Relaxed surfaces of Cd2InBi5 (Cm)

Miller indices refer to the conventional cell with roughly a = 9.5 Å, b = 9.7 Å, c = 7.1 Å, beta = 130.9°. A slab's termination, or an adsorbate's site, needn't be the most stable one. Unless it was free, the lattice is the bulk crystal's, which may come from another functional.

A (010) slab with BiCd2In5 beyond the crystal's formula (Bi11Cd6In7), relaxed in r2SCAN+rVV10:
24
Lattice="7.084 0 0 0.9813 6.9494 0 0 0 28.1913" pbc="T T F"
In 6.016 1.088 7.658
In 6.015 5.054 7.747
Cd 4 3.288 8.929
Cd 1.21 2.438 8.98
In 3.412 0.284 9.305
Bi 1.607 5.451 9.332
Bi 6.134 1.408 10.989
Bi 6.064 4.565 11.124
Bi 2.17 1.072 12.068
Bi 2.975 4.809 12.374
Bi 4.671 1.731 14.096
In 0.524 3.337 14.096
Cd 5.424 5.635 14.096
Cd 1.042 6.734 14.096
Bi 2.975 4.809 15.817
Bi 2.17 1.072 16.123
Bi 6.064 4.565 17.068
Bi 6.134 1.408 17.202
In 3.412 0.284 18.886
Bi 1.607 5.451 18.859
Cd 1.21 2.438 19.212
Cd 4 3.288 19.263
In 6.015 5.054 20.444
In 6.016 1.088 20.533

A (001) slab with CO2H added as an adsorbate (Bi10CCd4HIn2O2), relaxed in RPBE with the first 9 atoms held:
20
Lattice="6.888 0 0 -0.0277 6.888 0 0 0 24.6582" pbc="T T F"
Bi 4.735 4.754 6.178
Cd 6.4 6.426 7.921
In 1.921 1.929 8.298
Bi 5.404 2.613 8.323
Bi 2.592 5.415 8.323
Bi 6.786 4.453 10.631
Bi 4.425 6.803 10.631
Cd 3.448 3.461 10.763
Bi 0.987 0.991 11.395
Cd 2.77 2.726 13.423
In 5.384 5.316 13.562
Bi 2.085 5.935 13.832
Bi 5.931 1.989 13.891
Bi 1.052 3.287 15.919
Bi 3.271 1.041 15.995
Cd 0.194 0.037 16.115
C 6.111 6.329 18.078
O 4.962 6.548 18.428
O 0.106 5.684 18.914
H 6.504 5.489 19.746

A (001) slab with CO2H added as an adsorbate (Bi10CCd4HIn2O2), relaxed in RPBE with the first 9 atoms held:
20
Lattice="6.888 0 0 -0.0277 6.888 0 0 0 24.6582" pbc="T T F"
Bi 4.735 4.754 6.178
Cd 6.4 6.426 7.921
In 1.921 1.929 8.298
Bi 5.404 2.613 8.323
Bi 2.592 5.415 8.323
Bi 6.786 4.453 10.631
Bi 4.425 6.803 10.631
Cd 3.448 3.461 10.763
Bi 0.987 0.991 11.395
Cd 2.73 2.741 13.417
In 5.334 5.356 13.549
Bi 5.931 2.052 13.892
Bi 2.028 5.939 13.892
Bi 3.298 1.074 15.959
Bi 1.061 3.302 15.959
Cd 0.12 0.121 16.141
C 6.139 6.164 18.057
O 5.283 5.304 18.168
O 6.721 6.748 19.16
H 6.307 6.332 19.951
